Relaxed structures from a DFT study of interstitial N at the coincidence interface of RuAl(110) with Ta-terminated WC-type TaN(0001)

They can include metastable forms and reference structures, such as a clean host or a free molecule. Learned potentials proposed many of the starting structures, and made any amorphous part.

A periodic cell (Al72N61Ru72Ta80), relaxed in r2SCAN with the first 64 atoms held:
285
Lattice="5.9655 8.4365 0 -11.931 8.4365 0 0.6049 -0.4314 24.0188" pbc="T T T"
Ru -0.198 3.877 0.05
Ru 2.674 3.873 0.046
Ru -9.371 7.977 0.029
Ru 2.785 8.096 0.05
Ru 5.657 8.091 0.046
Ru -6.388 12.195 0.029
Ru -3.021 3.96 0.136
Ru -6.536 7.944 0.085
Ru -0.039 8.178 0.136
Ru -3.553 12.163 0.085
Al -7.869 5.762 0.229
Al -4.887 9.981 0.229
Al 1.196 1.733 0.281
Al -4.742 5.963 0.293
Al 4.179 5.951 0.281
Al -1.648 6.105 0.28
Al -1.759 10.181 0.293
Al 1.334 10.323 0.28
Al -1.744 1.773 0.514
Al 1.239 5.992 0.514
Al -7.832 10.123 0.498
Al -4.849 14.341 0.498
N -7.121 5.087 20.329
N -4.138 9.305 20.329
N 0.288 2.91 20.411
N 2.993 4.179 20.408
N -2.124 4.574 20.388
N 0.577 5.854 20.417
N -4.454 6.329 20.361
N -9.497 6.762 20.38
N 3.271 7.128 20.411
N -1.829 7.568 20.38
N -6.803 8.029 20.374
N 5.976 8.397 20.408
N 0.858 8.792 20.388
N -9.223 9.69 20.395
N 3.56 10.072 20.417
N -1.472 10.547 20.361
N -6.514 10.981 20.38
N 1.154 11.786 20.38
N -3.82 12.247 20.374
N -6.24 13.908 20.395
Ta -5.48 4.962 21.841
Ta -7.744 6.663 21.811
Ta -5.074 7.925 21.828
Ta -2.498 9.18 21.841
Ta -4.761 10.881 21.811
Ta -2.091 12.143 21.828
Ta -0.699 1.495 21.908
Ta 2.005 2.802 21.868
Ta -3.192 3.158 21.86
Ta -0.463 4.375 21.855
Ta 2.284 5.713 21.908
Ta -2.798 6.119 21.855
Ta 4.987 7.02 21.868
Ta -0.21 7.376 21.86
Ta -10.173 8.265 21.854
Ta 2.52 8.593 21.855
Ta -7.499 9.578 21.879
Ta 0.185 10.337 21.855
Ta -7.19 12.484 21.854
Ta -4.517 13.796 21.879
Ru -2.602 7.623 24.012
Ru 0.381 11.841 24.012
Al -4.742 3.881 2.286
Ru -6.284 5.932 2.281
Ru -3.245 5.973 2.317
Al -10.757 8.016 2.332
Al -4.778 8.022 2.268
Al -1.758 8.099 2.287
Ru -6.263 10.115 2.333
Ru -3.3 10.149 2.28
Ru -0.261 10.19 2.318
Al -7.774 12.234 2.331
Al -1.794 12.24 2.266
Ru -3.282 14.333 2.335
Ru -0.246 1.737 2.407
Al -1.722 3.862 2.385
Al 1.209 3.878 2.353
Ru -0.289 5.988 2.383
Ru 2.737 5.956 2.409
Al -7.818 8.029 2.359
Al 1.262 8.08 2.387
Al 4.191 8.096 2.355
Ru -9.309 10.161 2.388
Ru 2.692 10.207 2.382
Al -4.834 12.247 2.357
Ru -6.327 14.38 2.389
Ru -3.275 3.851 4.445
Al -7.752 5.93 4.445
Al -4.769 5.943 4.428
Ru -9.263 8.042 4.432
Ru -6.256 8.035 4.409
Ru -3.273 8.053 4.408
Ru -0.289 8.069 4.449
Al -4.769 10.148 4.444
Al -1.787 10.161 4.429
Ru -6.278 12.261 4.429
Ru -3.271 12.255 4.407
Ru -0.291 12.27 4.409
Al -1.781 1.742 4.503
Al 1.188 1.736 4.531
Ru 2.689 3.84 4.454
Ru -0.294 3.857 4.471
Al -1.788 5.961 4.496
Al 1.204 5.961 4.509
Al 4.172 5.955 4.535
Ru 2.69 8.074 4.477
Ru 5.672 8.058 4.457
Al -7.752 10.148 4.456
Al 1.197 10.178 4.499
Al -4.773 14.366 4.462
Al -4.772 3.823 6.546
Al 1.188 3.848 6.549
Ru -6.269 5.925 6.548
Al -7.758 8.04 6.49
Al -4.77 8.036 6.522
Al -1.791 8.042 6.544
Al -10.722 8.066 6.549
Ru -3.287 10.144 6.549
Al -7.735 12.283 6.534
Al -4.77 12.263 6.482
Al -1.791 12.256 6.524
Ru -0.309 1.744 6.607
Al -1.795 3.852 6.592
Ru -3.289 5.934 6.584
Ru -0.295 5.959 6.616
Ru 2.682 5.961 6.618
Al 1.191 8.069 6.6
Al 4.175 8.067 6.562
Ru -6.26 10.148 6.56
Ru -9.22 10.171 6.57
Ru -0.307 10.153 6.584
Ru 2.694 10.178 6.619
Ru -6.244 14.394 6.584
Ru -3.278 14.371 6.562
Al 1.251 1.742 8.638
Ru 2.696 3.863 8.627
Al -4.84 5.911 8.644
Ru -9.193 8.043 8.633
Ru -6.317 8.033 8.616
Al -1.862 10.135 8.644
Ru -6.205 12.27 8.621
Ru -3.343 12.256 8.622
Ru -3.305 3.826 8.736
Ru -0.275 3.861 8.704
Al -7.765 5.895 8.669
Al -1.801 5.913 8.745
Al 1.195 5.991 8.741
Al 4.242 5.966 8.673
Ru -3.285 8 8.666
Ru -0.332 8.052 8.736
Ru 2.717 8.084 8.719
Ru 5.674 8.091 8.658
Al -4.785 10.114 8.673
Al 1.184 10.131 8.741
Al -7.724 10.186 8.678
Ru -0.301 12.217 8.666
Al -4.75 14.412 8.682
Al -1.768 1.768 8.761
Al -4.846 8.004 10.511
Al -10.705 8.076 10.529
Al -1.865 12.225 10.51
Al -7.687 12.305 10.513
Al -1.767 3.851 10.738
Al 1.314 3.971 10.714
Al -7.729 8.034 10.735
Al 1.199 8.085 10.733
Al -4.765 12.273 10.741
Al -4.893 3.648 10.785
Ru 2.859 6.098 10.832
Al -1.912 7.866 10.784
Al 4.301 8.2 10.754
Ru -0.028 1.854 10.911
Ru -3.554 5.831 10.928
Ru -9.164 10.088 10.905
Ru -0.578 10.053 10.931
Ru -6.386 5.853 10.984
Ru -0.232 5.928 11.045
Ru -3.407 10.078 10.983
Ru -6.277 10.197 10.986
Ru 2.747 10.165 11.039
Ru -6.173 14.422 10.991
Ru -3.29 14.399 10.971
N 2.961 4.173 11.983
Ta -5.112 7.891 13.148
Ta -10.254 8.262 13.146
Ta -0.803 1.484 13.207
Ta 1.94 2.728 13.221
Ta -3.094 3.262 13.21
Ta -0.415 4.439 13.212
Ta -5.354 4.972 13.223
Ta -2.687 6.227 13.209
Ta -7.787 6.582 13.181
Ta 4.912 6.935 13.208
Ta -0.107 7.485 13.206
Ta 2.572 8.643 13.202
Ta -2.373 9.189 13.222
Ta -7.557 9.546 13.163
Ta 0.299 10.441 13.208
Ta -4.795 10.804 13.18
Ta -2.123 12.113 13.15
Ta -7.244 12.466 13.184
Ta -4.549 13.781 13.176
Ta 2.204 5.674 13.258
N -7.106 5.08 14.648
N -6.836 8.012 14.636
N 5.946 8.392 14.649
N -4.124 9.297 14.648
N -9.26 9.668 14.645
N -6.548 10.945 14.643
N -3.846 12.232 14.638
N -3.567 15.158 14.637
N 0.269 2.882 14.68
N -4.733 3.391 14.71
N 2.966 4.174 14.684
N -2.068 4.633 14.694
N 0.564 5.874 14.687
N -4.414 6.34 14.655
N 3.243 7.104 14.684
N -1.75 7.61 14.71
N 0.915 8.848 14.691
N 3.539 10.091 14.684
N -1.43 10.558 14.655
N -6.272 13.885 14.657
Ta -0.704 1.503 16.098
Ta 1.98 2.773 16.095
Ta -3.069 3.218 16.102
Ta -0.396 4.463 16.102
Ta -5.443 4.927 16.087
Ta 2.278 5.725 16.115
Ta -2.76 6.184 16.095
Ta -7.836 6.61 16.063
Ta 4.965 6.994 16.088
Ta -0.086 7.437 16.102
Ta -5.144 7.882 16.054
Ta -10.243 8.267 16.061
Ta 2.585 8.681 16.101
Ta -2.46 9.144 16.086
Ta -7.547 9.548 16.064
Ta 0.223 10.402 16.094
Ta -4.852 10.828 16.064
Ta -2.159 12.099 16.055
Ta -7.254 12.486 16.08
Ta -4.563 13.765 16.07
N 0.294 2.91 17.544
N 2.986 4.186 17.541
N -2.083 4.614 17.538
N -7.141 5.062 17.504
N 0.596 5.869 17.548
N -4.457 6.33 17.515
N -9.534 6.739 17.51
N 3.279 7.131 17.546
N -1.779 7.58 17.532
N -6.838 8.019 17.504
N 5.969 8.405 17.533
N 0.9 8.833 17.538
N -4.158 9.28 17.504
N -9.236 9.676 17.523
N 3.58 10.087 17.543
N -1.473 10.548 17.515
N -6.55 10.954 17.515
N 1.204 11.798 17.531
N -3.854 12.236 17.506
N -6.251 13.898 17.526
Ta -7.831 6.617 18.939
Ta -5.145 7.881 18.942
Ta -4.848 10.834 18.94
Ta -2.161 12.1 18.942
Ta -0.701 1.506 18.996
Ta 1.992 2.781 18.979
Ta -3.088 3.195 18.977
Ta -0.405 4.46 18.984
Ta -5.451 4.92 18.954
Ta 2.282 5.725 19.001
Ta -2.78 6.163 18.966
Ta 4.976 7.001 18.977
Ta -0.106 7.413 18.978
Ta -10.228 8.283 18.964
Ta 2.578 8.679 18.983
Ta -2.468 9.138 18.954
Ta -7.534 9.562 18.968
Ta 0.203 10.381 18.966
Ta -7.245 12.502 18.968
Ta -4.55 13.781 18.968

A periodic cell (Al72N61Ru72Ta80), relaxed in r2SCAN with the first 64 atoms held:
285
Lattice="5.9655 8.4365 0 -11.931 8.4365 0 0.6049 -0.4314 24.0188" pbc="T T T"
Ru -0.198 3.877 0.05
Ru 2.674 3.873 0.046
Ru -9.371 7.977 0.029
Ru 2.785 8.096 0.05
Ru 5.657 8.091 0.046
Ru -6.388 12.195 0.029
Ru -3.021 3.96 0.136
Ru -6.536 7.944 0.085
Ru -0.039 8.178 0.136
Ru -3.553 12.163 0.085
Al -7.869 5.762 0.229
Al -4.887 9.981 0.229
Al 1.196 1.733 0.281
Al -4.742 5.963 0.293
Al 4.179 5.951 0.281
Al -1.648 6.105 0.28
Al -1.759 10.181 0.293
Al 1.334 10.323 0.28
Al -1.744 1.773 0.514
Al 1.239 5.992 0.514
Al -7.832 10.123 0.498
Al -4.849 14.341 0.498
N -7.121 5.087 20.329
N -4.138 9.305 20.329
N 0.288 2.91 20.411
N 2.993 4.179 20.408
N -2.124 4.574 20.388
N 0.577 5.854 20.417
N -4.454 6.329 20.361
N -9.497 6.762 20.38
N 3.271 7.128 20.411
N -1.829 7.568 20.38
N -6.803 8.029 20.374
N 5.976 8.397 20.408
N 0.858 8.792 20.388
N -9.223 9.69 20.395
N 3.56 10.072 20.417
N -1.472 10.547 20.361
N -6.514 10.981 20.38
N 1.154 11.786 20.38
N -3.82 12.247 20.374
N -6.24 13.908 20.395
Ta -5.48 4.962 21.841
Ta -7.744 6.663 21.811
Ta -5.074 7.925 21.828
Ta -2.498 9.18 21.841
Ta -4.761 10.881 21.811
Ta -2.091 12.143 21.828
Ta -0.699 1.495 21.908
Ta 2.005 2.802 21.868
Ta -3.192 3.158 21.86
Ta -0.463 4.375 21.855
Ta 2.284 5.713 21.908
Ta -2.798 6.119 21.855
Ta 4.987 7.02 21.868
Ta -0.21 7.376 21.86
Ta -10.173 8.265 21.854
Ta 2.52 8.593 21.855
Ta -7.499 9.578 21.879
Ta 0.185 10.337 21.855
Ta -7.19 12.484 21.854
Ta -4.517 13.796 21.879
Ru -2.602 7.623 24.012
Ru 0.381 11.841 24.012
Al -4.728 3.888 2.284
Ru -6.271 5.941 2.279
Ru -3.231 5.979 2.316
Al -10.744 8.023 2.333
Al -4.764 8.03 2.266
Al -1.746 8.106 2.285
Ru -6.255 10.125 2.331
Ru -3.289 10.158 2.277
Ru -0.248 10.198 2.313
Al -7.762 12.242 2.332
Al -1.78 12.248 2.265
Ru -3.271 14.344 2.333
Ru -0.233 1.745 2.406
Al -1.705 3.868 2.383
Al 1.223 3.884 2.354
Ru -0.278 5.995 2.383
Ru 2.749 5.963 2.407
Al -7.805 8.037 2.361
Al 1.278 8.087 2.382
Al 4.207 8.103 2.354
Ru -9.299 10.17 2.39
Ru 2.706 10.214 2.382
Al -4.822 12.255 2.36
Ru -6.316 14.388 2.39
Ru -3.244 3.866 4.444
Al -7.726 5.946 4.44
Al -4.746 5.957 4.426
Ru -9.24 8.059 4.435
Ru -6.232 8.051 4.407
Ru -3.251 8.065 4.406
Ru -0.261 8.082 4.44
Al -4.75 10.164 4.434
Al -1.759 10.175 4.416
Ru -6.258 12.277 4.433
Ru -3.247 12.27 4.405
Ru -0.266 12.286 4.404
Al -1.753 1.756 4.507
Al 1.212 1.751 4.535
Ru -0.266 3.87 4.476
Ru 2.713 3.853 4.457
Al -1.758 5.975 4.495
Al 1.229 5.974 4.508
Al 4.195 5.968 4.535
Ru 2.718 8.088 4.473
Ru 5.697 8.071 4.458
Al -7.732 10.163 4.457
Al 1.228 10.193 4.489
Al -4.75 14.381 4.459
Al -4.729 3.849 6.533
Ru -6.235 5.953 6.545
Al -7.712 8.068 6.498
Al -4.742 8.058 6.526
Al -1.745 8.063 6.531
Ru -3.25 10.161 6.52
Al -4.733 12.284 6.484
Al -1.754 12.28 6.516
Ru -0.269 1.762 6.616
Al -1.755 3.866 6.596
Al 1.229 3.865 6.567
Ru -3.248 5.959 6.576
Ru -0.255 5.972 6.617
Ru 2.714 5.978 6.617
Al -10.695 8.085 6.552
Al 1.231 8.082 6.588
Al 4.21 8.083 6.565
Ru -9.189 10.192 6.578
Ru -6.227 10.174 6.552
Ru -0.259 10.177 6.562
Ru 2.728 10.192 6.618
Al -7.709 12.302 6.551
Ru -6.208 14.407 6.581
Ru -3.241 14.397 6.553
Al -4.786 5.94 8.625
Ru -9.15 8.079 8.63
Al -4.723 10.149 8.623
Al -1.791 10.178 8.574
Ru -6.158 12.29 8.631
Ru -3.282 12.308 8.607
Ru -0.239 12.262 8.646
Al 1.302 1.767 8.662
Ru -3.259 3.838 8.727
Ru -0.226 3.877 8.724
Ru 2.738 3.888 8.668
Al -7.716 5.949 8.661
Al -1.756 5.923 8.736
Al 4.282 5.984 8.662
Ru -3.22 8.029 8.657
Ru -6.256 8.079 8.652
Ru -0.273 8.056 8.712
Ru 2.751 8.099 8.722
Ru 5.711 8.112 8.666
Al -7.686 10.215 8.68
Al 1.22 10.151 8.733
Al -4.711 14.444 8.678
Al -1.729 1.784 8.759
Al 1.256 5.998 8.757
Al -4.738 7.957 10.507
Al -10.653 8.125 10.523
Al -7.657 12.339 10.525
Al -1.774 12.343 10.498
Al -1.733 3.853 10.736
Al -7.711 8.072 10.74
Al 1.232 8.082 10.731
Al -4.71 12.329 10.74
Al -4.842 3.657 10.765
Al 1.384 3.998 10.765
Al -1.806 7.864 10.751
Al 4.352 8.225 10.766
Ru -3.218 10.253 10.762
Ru 0 1.869 10.923
Ru -3.494 5.824 10.919
Ru 2.969 6.087 10.918
Ru -0.525 10.095 10.87
Ru -6.331 5.905 10.993
Ru -0.179 5.938 11.039
Ru -9.082 10.217 10.987
Ru -6.199 10.207 10.984
Ru 2.782 10.162 11.041
Ru -6.134 14.441 10.994
Ru -3.262 14.451 10.977
N -4.39 9.215 11.968
Ta -2.181 12.089 13.144
Ta -0.809 1.47 13.209
Ta 1.915 2.696 13.214
Ta -3.094 3.257 13.208
Ta -0.414 4.424 13.205
Ta -5.391 4.923 13.215
Ta 2.167 5.695 13.205
Ta -2.699 6.199 13.209
Ta -7.817 6.577 13.183
Ta 4.892 6.913 13.211
Ta -0.135 7.486 13.203
Ta -5.189 7.83 13.21
Ta -10.261 8.26 13.153
Ta 2.56 8.643 13.201
Ta -2.471 9.166 13.202
Ta -7.58 9.565 13.207
Ta 0.261 10.439 13.189
Ta -4.865 10.8 13.224
Ta -7.281 12.474 13.156
Ta -4.571 13.792 13.183
N -7.136 5.06 14.64
N -1.472 10.537 14.634
N -3.868 12.229 14.649
N -6.286 13.889 14.65
N -3.582 15.154 14.643
N 0.252 2.882 14.681
N -4.753 3.373 14.703
N 2.95 4.173 14.653
N -2.081 4.62 14.692
N 0.542 5.872 14.678
N -4.441 6.322 14.664
N 3.231 7.101 14.679
N -1.773 7.608 14.696
N -6.861 8.002 14.667
N 5.935 8.389 14.652
N 0.897 8.843 14.682
N -4.165 9.273 14.685
N -9.268 9.669 14.657
N 3.527 10.084 14.68
N -6.565 10.944 14.659
Ta -0.717 1.501 16.099
Ta 1.97 2.776 16.091
Ta -3.084 3.209 16.099
Ta -0.411 4.46 16.1
Ta -5.46 4.912 16.084
Ta 2.265 5.721 16.097
Ta -2.777 6.175 16.092
Ta -7.853 6.599 16.07
Ta 4.951 6.994 16.089
Ta -0.102 7.432 16.097
Ta -5.162 7.868 16.082
Ta -10.255 8.264 16.067
Ta 2.57 8.677 16.097
Ta -2.477 9.135 16.085
Ta -7.56 9.543 16.083
Ta 0.204 10.39 16.085
Ta -4.868 10.822 16.084
Ta -2.178 12.086 16.053
Ta -7.273 12.486 16.07
Ta -4.579 13.761 16.074
N 0.286 2.91 17.541
N 2.976 4.186 17.534
N -2.093 4.609 17.536
N 0.588 5.866 17.541
N -4.466 6.318 17.52
N 3.268 7.128 17.541
N -1.789 7.575 17.529
N -6.853 8.012 17.516
N 5.96 8.403 17.534
N 0.889 8.828 17.534
N -4.166 9.275 17.512
N -9.247 9.676 17.526
N 3.571 10.083 17.541
N -1.485 10.54 17.512
N -6.563 10.955 17.52
N 1.193 11.79 17.528
N -3.866 12.233 17.51
N -1.187 13.489 17.503
N -6.264 13.895 17.524
N -3.58 15.172 17.514
Ta -7.837 6.612 18.942
Ta -5.15 7.877 18.949
Ta -4.853 10.833 18.945
Ta -2.167 12.096 18.942
Ta -0.706 1.505 18.996
Ta 1.986 2.781 18.978
Ta -3.093 3.192 18.976
Ta -0.41 4.459 18.982
Ta -5.456 4.915 18.953
Ta 2.276 5.724 18.996
Ta -2.784 6.159 18.966
Ta 4.969 7 18.977
Ta -0.111 7.411 18.976
Ta -10.234 8.282 18.966
Ta 2.572 8.677 18.981
Ta -2.472 9.134 18.954
Ta -7.54 9.561 18.974
Ta 0.198 10.378 18.964
Ta -7.251 12.502 18.967
Ta -4.557 13.779 18.97

A periodic cell (Al72N61Ru72Ta80), relaxed in r2SCAN with the first 64 atoms held:
285
Lattice="5.9655 8.4365 0 -11.931 8.4365 0 0.6049 -0.4314 24.0188" pbc="T T T"
Ru -0.198 3.877 0.05
Ru 2.674 3.873 0.046
Ru -9.371 7.977 0.029
Ru 2.785 8.096 0.05
Ru 5.657 8.091 0.046
Ru -6.388 12.195 0.029
Ru -3.021 3.96 0.136
Ru -6.536 7.944 0.085
Ru -0.039 8.178 0.136
Ru -3.553 12.163 0.085
Al -7.869 5.762 0.229
Al -4.887 9.981 0.229
Al 1.196 1.733 0.281
Al -4.742 5.963 0.293
Al 4.179 5.951 0.281
Al -1.648 6.105 0.28
Al -1.759 10.181 0.293
Al 1.334 10.323 0.28
Al -1.744 1.773 0.514
Al 1.239 5.992 0.514
Al -7.832 10.123 0.498
Al -4.849 14.341 0.498
N -7.121 5.087 20.329
N -4.138 9.305 20.329
N 0.288 2.91 20.411
N 2.993 4.179 20.408
N -2.124 4.574 20.388
N 0.577 5.854 20.417
N -4.454 6.329 20.361
N -9.497 6.762 20.38
N 3.271 7.128 20.411
N -1.829 7.568 20.38
N -6.803 8.029 20.374
N 5.976 8.397 20.408
N 0.858 8.792 20.388
N -9.223 9.69 20.395
N 3.56 10.072 20.417
N -1.472 10.547 20.361
N -6.514 10.981 20.38
N 1.154 11.786 20.38
N -3.82 12.247 20.374
N -6.24 13.908 20.395
Ta -5.48 4.962 21.841
Ta -7.744 6.663 21.811
Ta -5.074 7.925 21.828
Ta -2.498 9.18 21.841
Ta -4.761 10.881 21.811
Ta -2.091 12.143 21.828
Ta -0.699 1.495 21.908
Ta 2.005 2.802 21.868
Ta -3.192 3.158 21.86
Ta -0.463 4.375 21.855
Ta 2.284 5.713 21.908
Ta -2.798 6.119 21.855
Ta 4.987 7.02 21.868
Ta -0.21 7.376 21.86
Ta -10.173 8.265 21.854
Ta 2.52 8.593 21.855
Ta -7.499 9.578 21.879
Ta 0.185 10.337 21.855
Ta -7.19 12.484 21.854
Ta -4.517 13.796 21.879
Ru -2.602 7.623 24.012
Ru 0.381 11.841 24.012
Al -4.733 3.874 2.284
Ru -6.276 5.925 2.278
Ru -3.235 5.965 2.314
Al -10.744 8.008 2.334
Al -4.768 8.016 2.266
Al -1.75 8.092 2.286
Al 4.203 8.088 2.349
Ru -6.256 10.107 2.334
Ru -3.292 10.142 2.282
Ru -0.254 10.183 2.315
Al -7.763 12.226 2.332
Al -1.787 12.234 2.264
Ru -3.273 14.326 2.333
Ru -0.235 1.727 2.404
Al -1.708 3.853 2.384
Al 1.222 3.869 2.35
Ru 2.748 5.946 2.404
Ru -0.28 5.979 2.38
Al -7.808 8.021 2.361
Al 1.274 8.071 2.384
Ru -9.299 10.152 2.39
Ru 2.701 10.197 2.382
Al -4.825 12.239 2.36
Ru -6.317 14.37 2.39
Ru -3.253 3.831 4.441
Al -7.735 5.915 4.444
Al -4.757 5.925 4.419
Ru -9.243 8.026 4.438
Ru -6.236 8.02 4.41
Ru -3.259 8.037 4.41
Ru -0.269 8.052 4.442
Al -4.754 10.134 4.448
Al -1.77 10.143 4.429
Ru -6.263 12.244 4.434
Ru -3.254 12.238 4.408
Ru -0.276 12.254 4.402
Al -1.754 1.727 4.498
Al 1.21 1.717 4.531
Ru -0.266 3.84 4.469
Ru 2.712 3.821 4.455
Al -1.764 5.943 4.485
Al 1.231 5.945 4.496
Al 4.189 5.937 4.535
Ru 5.691 8.04 4.455
Ru 2.714 8.059 4.471
Al -7.733 10.13 4.461
Al 1.21 10.16 4.492
Al -4.752 14.349 4.459
Al -4.75 3.799 6.526
Ru -6.242 5.904 6.545
Al -10.702 8.043 6.548
Al -7.714 8.019 6.5
Al -4.752 8.02 6.533
Al -1.759 8.019 6.537
Al -4.747 12.237 6.487
Al -1.764 12.235 6.52
Ru -0.275 1.719 6.606
Al -1.759 3.825 6.579
Al 1.23 3.819 6.556
Ru -3.263 5.915 6.554
Ru -0.25 5.931 6.596
Ru 2.706 5.94 6.614
Al 1.219 8.045 6.588
Al 4.207 8.039 6.565
Ru -9.192 10.147 6.578
Ru -6.238 10.127 6.568
Ru -3.261 10.122 6.55
Ru -0.281 10.134 6.582
Ru 2.721 10.144 6.601
Al -7.717 12.262 6.552
Ru -3.253 14.349 6.559
Ru -6.212 14.366 6.578
Al 1.294 1.714 8.649
Al -4.786 5.892 8.606
Ru -9.153 8.028 8.624
Al -1.828 10.113 8.644
Ru -6.176 12.244 8.634
Ru -3.303 12.239 8.619
Al -1.734 1.719 8.74
Ru -3.273 3.762 8.689
Ru -0.223 3.819 8.696
Ru 2.724 3.846 8.665
Al -7.732 5.882 8.659
Al -1.733 5.882 8.657
Al 4.274 5.936 8.657
Ru -6.264 8.008 8.667
Ru -3.242 7.977 8.661
Ru -0.287 8.026 8.72
Ru 2.738 8.048 8.719
Ru 5.709 8.056 8.663
Al -4.752 10.097 8.669
Al 1.21 10.092 8.729
Al -7.697 10.166 8.693
Ru -0.262 12.199 8.664
Al -4.716 14.388 8.684
Al 1.235 5.955 8.757
Al -4.743 8 10.542
Al -10.648 8.052 10.519
Al -1.828 12.197 10.512
Al -7.68 12.287 10.528
Al -1.683 3.701 10.716
Al 1.338 3.965 10.75
Ru -3.279 5.659 10.709
Al 1.224 8.015 10.736
Al -7.718 8.052 10.745
Al -4.721 12.268 10.733
Al -4.871 3.58 10.774
Al -1.852 7.859 10.765
Al 4.332 8.173 10.751
Ru -0.004 1.783 10.902
Ru -6.319 5.829 10.948
Ru 2.962 6.031 10.911
Ru -0.54 10.027 10.923
Ru -0.272 5.89 11.044
Ru -3.378 10.065 10.994
Ru 2.757 10.113 11.033
Ru -9.133 10.182 10.989
Ru -6.239 10.182 10.993
Ru -6.133 14.393 10.992
Ru -3.223 14.398 10.969
N -4.559 6.554 11.975
Ta -0.815 1.476 13.199
Ta 1.916 2.699 13.209
Ta -3.108 3.281 13.198
Ta -0.429 4.424 13.195
Ta -5.383 5.009 13.239
Ta 2.168 5.691 13.205
Ta -2.781 6.273 13.202
Ta -7.835 6.583 13.21
Ta 4.9 6.912 13.21
Ta -0.128 7.485 13.205
Ta -5.19 7.992 13.237
Ta -10.263 8.257 13.15
Ta 2.565 8.645 13.199
Ta -2.38 9.207 13.22
Ta -7.572 9.581 13.186
Ta 0.293 10.442 13.209
Ta -4.814 10.844 13.185
Ta -2.129 12.123 13.154
Ta -7.272 12.481 13.155
Ta -4.564 13.776 13.18
N 5.935 8.395 14.649
N -6.564 10.953 14.645
N -3.861 12.24 14.648
N -6.28 13.893 14.65
N -3.575 15.162 14.645
N 0.248 2.89 14.673
N -4.744 3.402 14.706
N 2.951 4.178 14.651
N -2.089 4.661 14.662
N -7.117 5.083 14.661
N 0.54 5.875 14.674
N -4.443 6.369 14.692
N 3.235 7.104 14.677
N -1.766 7.607 14.694
N -6.864 8.026 14.675
N 0.9 8.848 14.684
N -4.145 9.313 14.67
N -9.271 9.678 14.654
N 3.526 10.097 14.673
N -1.439 10.564 14.659
Ta -0.718 1.51 16.093
Ta 1.967 2.784 16.087
Ta -3.082 3.227 16.093
Ta -0.413 4.47 16.093
Ta -5.452 4.933 16.098
Ta 2.266 5.726 16.096
Ta -2.77 6.191 16.095
Ta -7.846 6.616 16.079
Ta 4.954 7 16.087
Ta -0.097 7.437 16.097
Ta -5.158 7.895 16.091
Ta -10.255 8.273 16.066
Ta 2.574 8.685 16.096
Ta -2.469 9.149 16.087
Ta -7.563 9.558 16.08
Ta 0.214 10.406 16.093
Ta -4.862 10.839 16.073
Ta -2.167 12.104 16.06
Ta -7.271 12.492 16.066
Ta -4.572 13.772 16.075
N 0.285 2.916 17.538
N 2.977 4.191 17.533
N -2.091 4.619 17.533
N -7.148 5.065 17.512
N 0.59 5.871 17.539
N -4.461 6.333 17.524
N 3.27 7.133 17.539
N -1.784 7.583 17.531
N -6.851 8.025 17.52
N 5.96 8.41 17.531
N 0.894 8.834 17.535
N -4.162 9.29 17.514
N -9.248 9.683 17.524
N 3.572 10.092 17.537
N -1.479 10.55 17.516
N -6.56 10.964 17.515
N 1.198 11.8 17.531
N -3.861 12.242 17.509
N -6.261 13.901 17.523
N -3.578 15.18 17.516
Ta -7.836 6.619 18.946
Ta -4.852 10.838 18.944
Ta -2.165 12.101 18.945
Ta -0.706 1.508 18.994
Ta 1.986 2.785 18.976
Ta -3.091 3.196 18.975
Ta -0.409 4.462 18.98
Ta -5.454 4.921 18.958
Ta 2.277 5.726 18.995
Ta -2.782 6.164 18.968
Ta 4.97 7.003 18.976
Ta -0.109 7.415 18.976
Ta -5.148 7.885 18.951
Ta -10.234 8.286 18.966
Ta 2.574 8.68 18.981
Ta -2.47 9.14 18.955
Ta -7.539 9.566 18.973
Ta 0.201 10.382 18.966
Ta -7.25 12.505 18.965
Ta -4.556 13.783 18.97
